Relaxed structures from a DFT study of P2 adsorbed on Al-terminated Al3Ti(110)

They can include metastable forms and reference structures, such as a clean host or a free molecule. Learned potentials proposed many of the starting structures, and made any amorphous part.

A slab (Al66P2Ti18), relaxed in rev-vdW-DF2 with the first 48 atoms held:
86
Lattice="10.842 0 0 -2.7105 12.9145 0 0 0 22.5" pbc="T T F"
Al 1.355 2.152 6
Al 4.066 2.152 6
Al 6.776 2.152 6
Al 9.487 2.152 6
Al -1.355 6.457 6
Al 1.355 6.457 6
Al 4.066 6.457 6
Al 6.776 6.457 6
Al -1.355 10.762 6
Al 1.355 10.762 6
Al 4.066 10.762 6
Al 6.776 10.762 6
Al 0 0 7.355
Ti 2.711 0 7.355
Al 5.421 0 7.355
Ti 8.132 0 7.355
Ti 0 4.305 7.355
Al 2.71 4.305 7.355
Ti 5.421 4.305 7.355
Al 8.132 4.305 7.355
Al 0 8.61 7.355
Ti 2.711 8.61 7.355
Al 5.421 8.61 7.355
Ti 8.131 8.61 7.355
Al 1.355 2.152 8.71
Al 4.066 2.152 8.71
Al 6.776 2.152 8.71
Al 9.487 2.152 8.71
Al -1.355 6.457 8.71
Al 1.355 6.457 8.71
Al 4.066 6.457 8.71
Al 6.776 6.457 8.71
Al -1.355 10.762 8.71
Al 1.355 10.762 8.71
Al 4.066 10.762 8.71
Al 6.776 10.762 8.71
Ti 0 0 10.066
Al 2.711 0 10.066
Ti 5.421 0 10.066
Al 8.132 0 10.066
Al 0 4.305 10.066
Ti 2.71 4.305 10.066
Al 5.421 4.305 10.066
Ti 8.132 4.305 10.066
Ti 0 8.61 10.066
Al 2.711 8.61 10.066
Ti 5.421 8.61 10.066
Al 8.131 8.61 10.066
Al 1.352 2.143 11.407
Al 4.066 2.153 11.408
Al 6.78 2.163 11.407
Al 9.487 2.153 11.406
Al 1.351 6.459 11.39
Al 4.069 6.459 11.392
Al 6.788 6.474 11.439
Al 9.475 6.473 11.438
Al -1.367 10.746 11.439
Al 6.787 10.746 11.438
Al 1.351 10.761 11.392
Al 4.07 10.761 11.39
Ti 2.71 8.611 12.739
Ti 8.121 0.002 12.779
Ti 0.01 4.304 12.779
Ti 5.409 4.311 12.78
Ti 0.011 12.91 12.781
Al 0.031 8.612 12.88
Al 5.39 8.607 12.88
Ti 8.131 8.611 12.915
Al 5.422 0.026 12.957
Al 2.709 4.278 12.957
Al 8.131 4.354 12.982
Al 8.131 12.864 12.982
Al 1.409 6.453 14.036
Al 4.011 6.455 14.04
Al 1.411 10.765 14.04
Al 4.013 10.766 14.036
Al 1.352 2.145 14.06
Al 4.066 2.152 14.066
Al 6.779 2.16 14.06
Al 9.487 2.152 14.054
Al -1.191 6.41 14.113
Al 6.611 6.411 14.117
Al -1.189 10.809 14.117
Al 6.611 10.81 14.114
P 8.133 7.508 15.511
P 8.131 9.712 15.511

A slab (Al66P2Ti18), relaxed in rev-vdW-DF2 with the first 48 atoms held:
86
Lattice="10.842 0 0 -2.7105 12.9145 0 0 0 22.5" pbc="T T F"
Al 1.355 2.152 6
Al 4.066 2.152 6
Al 6.776 2.152 6
Al 9.487 2.152 6
Al -1.355 6.457 6
Al 1.355 6.457 6
Al 4.066 6.457 6
Al 6.776 6.457 6
Al -1.355 10.762 6
Al 1.355 10.762 6
Al 4.066 10.762 6
Al 6.776 10.762 6
Al 0 0 7.355
Ti 2.711 0 7.355
Al 5.421 0 7.355
Ti 8.132 0 7.355
Ti 0 4.305 7.355
Al 2.71 4.305 7.355
Ti 5.421 4.305 7.355
Al 8.132 4.305 7.355
Al 0 8.61 7.355
Ti 2.711 8.61 7.355
Al 5.421 8.61 7.355
Ti 8.131 8.61 7.355
Al 1.355 2.152 8.71
Al 4.066 2.152 8.71
Al 6.776 2.152 8.71
Al 9.487 2.152 8.71
Al -1.355 6.457 8.71
Al 1.355 6.457 8.71
Al 4.066 6.457 8.71
Al 6.776 6.457 8.71
Al -1.355 10.762 8.71
Al 1.355 10.762 8.71
Al 4.066 10.762 8.71
Al 6.776 10.762 8.71
Ti 0 0 10.066
Al 2.711 0 10.066
Ti 5.421 0 10.066
Al 8.132 0 10.066
Al 0 4.305 10.066
Ti 2.71 4.305 10.066
Al 5.421 4.305 10.066
Ti 8.132 4.305 10.066
Ti 0 8.61 10.066
Al 2.711 8.61 10.066
Ti 5.421 8.61 10.066
Al 8.131 8.61 10.066
Al 1.351 2.15 11.41
Al 4.066 2.152 11.411
Al 6.781 2.155 11.41
Al 9.487 2.152 11.413
Al 6.785 6.445 11.384
Al 9.478 6.446 11.384
Al 1.354 6.461 11.433
Al 4.068 6.46 11.434
Al -1.363 10.774 11.384
Al 1.354 10.76 11.434
Al 4.068 10.758 11.433
Al 6.785 10.774 11.384
Ti 2.711 8.61 12.711
Ti -0.011 4.317 12.788
Ti 5.435 4.315 12.788
Al -0.031 8.609 12.823
Al 5.454 8.61 12.823
Ti 8.132 8.61 12.795
Ti -0.012 12.904 12.789
Ti 5.434 12.902 12.788
Al 0.001 0.026 12.95
Al 8.132 4.279 12.95
Al 5.422 0.042 12.961
Al 2.711 4.262 12.962
Al 6.798 6.441 14.033
Al 9.468 6.441 14.034
Al -1.374 10.778 14.033
Al 6.797 10.778 14.034
Al 1.354 2.153 14.076
Al 4.067 2.152 14.079
Al 6.78 2.151 14.076
Al 9.488 2.152 14.073
Al 1.321 6.337 14.156
Al 4.103 6.332 14.157
Al 1.321 10.885 14.156
Al 4.103 10.884 14.157
P 1.608 8.612 15.085
P 3.826 8.607 15.079
